Relaxed surfaces of CsAl3Sb2Te2 (I-4m2)

Miller indices refer to the conventional cell with roughly a = 4.4 Å, c = 27.5 Å. A slab's termination, or an adsorbate's site, needn't be the most stable one. Unless it was free, the lattice is the bulk crystal's, which may come from another functional.

A (001) slab (6 Al, 2 Cs, 4 Sb and 4 Te atoms), relaxed in r2SCAN+rVV10:
16
Lattice="6.1224 0 0 0 6.1224 0 0 0 30.4252" pbc="T T F"
Cs 1.531 1.531 8.614
Te 4.592 1.531 10.574
Te 1.531 4.592 10.583
Al 3.09 3.083 12.128
Al 6.094 6.1 12.128
Sb 1.531 1.531 13.636
Sb 4.592 4.592 13.696
Al 3.035 0 15.213
Al 0.026 3.061 15.213
Sb 4.592 1.531 16.729
Sb 1.531 4.592 16.79
Al 6.094 0.022 18.297
Al 3.09 3.039 18.297
Te 1.531 1.531 19.842
Te 4.592 4.592 19.851
Cs 1.531 4.592 21.811

A (001) slab (12 Al, 4 Cs, 8 Sb and 8 Te atoms), relaxed in r2SCAN+rVV10 with the first 18 atoms held:
32
Lattice="6.1224 0 0 0 6.1224 0 0 0 44.4705" pbc="T T F"
Al 3.061 0 15.213
Al 0 3.061 15.213
Sb 4.592 1.531 16.758
Sb 1.531 4.592 16.758
Al 0 0 18.293
Al 3.061 3.061 18.293
Te 1.531 1.531 19.846
Te 4.592 4.592 19.846
Cs 4.592 1.531 22.235
Cs 1.531 4.592 22.235
Te 1.531 1.531 24.624
Te 4.592 4.592 24.624
Al 3.061 0 26.178
Al 0 3.061 26.178
Sb 4.592 1.531 27.712
Sb 1.531 4.592 27.712
Al 0 0 29.258
Al 3.061 3.061 29.258
Cs 1.531 1.531 8.607
Te 4.592 1.531 10.576
Te 1.531 4.592 10.576
Al 3.08 3.08 12.126
Al 6.104 6.104 12.126
Sb 1.531 1.531 13.649
Sb 4.592 4.592 13.681
Sb 1.531 1.531 30.79
Sb 4.592 4.592 30.821
Al 3.043 0.019 32.344
Al 0.019 3.043 32.344
Te 4.592 1.531 33.894
Te 1.531 4.592 33.895
Cs 4.592 4.592 35.863
